Relaxed structures: RbCdScN2

In RbCdScN2, one Rb atom in 6 was replaced by K or Cs. All runs used one cell of 30 atoms, in which the atoms and the lattice relaxed.

RbCdScN2 (Pmm2), relaxed in r2SCAN (VASP):
{"group": "Pmm2", "cell": {"a": 4.013, "b": 4.013, "c": 6.64}, "sites": [["Cd", "1a", 0, 0, 0.9999], ["N", "1b", 0, 0.5, 0.1461], ["N", "1c", 0.5, 0, 0.854], ["Rb", "1a", 0, 0, 0.5], ["Sc", "1d", 0.5, 0.5, 0.0001]]}

RbCdScN2 (Pmm2), relaxed in PBE (VASP):
{"group": "Pmm2", "cell": {"a": 4.032, "b": 4.033, "c": 6.714}, "sites": [["Cd", "1a", 0, 0, 0], ["N", "1b", 0, 0.5, 0.1462], ["N", "1c", 0.5, 0, 0.8538], ["Rb", "1a", 0, 0, 0.5], ["Sc", "1d", 0.5, 0.5, 0]]}

K substituting for Rb in RbCdScN2 (Pmm2), 1 in 6, relaxed in r2SCAN (VASP):
30
Lattice="-4.0114 -4.0112 -6.598 4.0114 4.0112 -6.598 8.0231 -4.0115 0" pbc="T T T"
Cd 0 0 -13.147
N 4.012 -2.006 -12.218
Rb 4.016 -4.021 -9.9
K 0 0 -9.896
Rb 4.007 0.009 -9.9
N 2.011 -4.023 -7.562
N 6.016 -4.018 -7.597
N 2.008 0.007 -7.597
N 6.012 0.012 -7.562
N -2.013 -4.016 -7.548
N 10.036 0.005 -7.548
Sc 2.008 -6.02 -6.579
Cd 0.003 -4.016 -6.598
Cd 4.019 -4.019 -6.598
Sc -1.999 -2.011 -6.599
Sc 2.007 -2.008 -6.618
Sc 6.016 -2.003 -6.618
Sc 10.022 -2 -6.599
Cd 0 0 -6.645
Cd 4.005 0.008 -6.598
Cd 8.02 0.005 -6.598
Sc 6.015 2.009 -6.579
N 4.022 -6.015 -5.598
N 0.008 -2 -5.65
N 4.012 -2.006 -5.649
N 8.015 -2.012 -5.65
N 4.001 2.004 -5.598
Rb 4.014 -4.008 -3.297
Rb 0 0 -3.298
Rb 4.009 -0.003 -3.297

K substituting for Rb in RbCdScN2 (Pmm2), 1 in 6, relaxed in PBE (VASP):
30
Lattice="-4.0305 -4.0299 -6.673 4.0305 4.0299 -6.673 8.0615 -4.0304 0" pbc="T T T"
Cd 0 0 -13.295
N 4.031 -2.015 -12.358
Rb 4.043 -4.037 -10.012
K 0 0 -10.007
Rb 4.018 0.007 -10.012
N 6.044 -4.036 -7.683
N 2.017 0.006 -7.683
N -2.023 -4.034 -7.636
N 2.021 -4.041 -7.649
N 6.04 0.01 -7.649
N 10.084 0.004 -7.636
Sc 2.018 -6.048 -6.657
Cd 0.003 -4.035 -6.674
Cd 4.038 -4.037 -6.673
Sc -2.009 -2.021 -6.674
Sc 2.016 -2.018 -6.69
Sc 6.045 -2.012 -6.69
Sc 10.07 -2.01 -6.674
Cd 0 0 -6.72
Cd 4.024 0.006 -6.673
Cd 8.058 0.004 -6.674
Sc 6.044 2.017 -6.657
N 4.04 -6.043 -5.662
N 0.007 -2.009 -5.712
N 4.031 -2.015 -5.709
N 8.055 -2.021 -5.712
N 4.022 2.012 -5.662
Rb 4.029 -4.034 -3.335
Rb 0 0 -3.335
Rb 4.032 0.004 -3.335

Cs substituting for Rb in RbCdScN2 (Pmm2), 1 in 6, relaxed in r2SCAN (VASP):
30
Lattice="-4.0163 -4.0158 -6.6983 4.0163 4.0158 -6.6983 8.033 -4.0163 0" pbc="T T T"
N 4.017 -2.008 -12.439
Rb 4.009 -4.006 -10.046
Cs 0 0 -10.048
Rb 4.024 -0.011 -10.046
N -2 -4.009 -7.693
N 2.001 -4.001 -7.675
N 6.032 -0.016 -7.675
N 10.033 -0.007 -7.693
N 6.027 -4.007 -7.63
N 2.006 -0.009 -7.63
Sc 2.005 -6.02 -6.724
Sc 6.017 -6.018 -6.699
Cd -0.005 -4.01 -6.698
Cd 4.008 -4.006 -6.698
Sc 2.006 -2.006 -6.673
Sc 6.027 -2.011 -6.673
Cd 4.025 -0.01 -6.698
Cd 8.038 -0.007 -6.698
Sc 2.016 2.001 -6.699
Sc 6.028 2.004 -6.724
Cd 0 0 -6.641
N 4.004 -6.026 -5.768
N 4.029 2.009 -5.768
N -0.011 -2.015 -5.702
N 4.017 -2.008 -5.703
N 8.044 -2.001 -5.702
Rb 4.015 -4.019 -3.351
Rb 4.018 0.002 -3.351
Rb 0 0 -3.349
Cd 0 0 -0.057

Cs substituting for Rb in RbCdScN2 (Pmm2), 1 in 6, relaxed in PBE (VASP):
30
Lattice="-4.0357 -4.0349 -6.7686 4.0357 4.0349 -6.7686 8.072 -4.0355 0" pbc="T T T"
N 4.036 -2.018 -12.566
Rb 4.02 -4.028 -10.153
Cs 0 0 -10.153
Rb 4.052 -0.007 -10.153
N -2.01 -4.03 -7.774
N 2.011 -4.022 -7.756
N 6.061 -0.013 -7.756
N 10.082 -0.006 -7.774
N 6.057 -4.027 -7.716
N 2.015 -0.008 -7.716
Sc 2.015 -6.048 -6.79
Sc 6.046 -6.046 -6.769
Cd -0.005 -4.03 -6.768
Cd 4.029 -4.026 -6.768
Cd 4.043 -0.009 -6.768
Cd 8.077 -0.006 -6.768
Sc 2.026 2.011 -6.769
Sc 6.057 2.013 -6.79
Sc 2.016 -2.015 -6.748
Sc 6.056 -2.02 -6.748
Cd 0 0 -6.714
N 4.026 -6.055 -5.823
N -0.009 -2.025 -5.763
N 4.036 -2.018 -5.764
N 8.081 -2.011 -5.763
N 4.046 2.019 -5.823
Rb 4.04 -4.03 -3.384
Rb 0 0 -3.384
Rb 4.032 -0.005 -3.384
Cd 0 0 -0.054
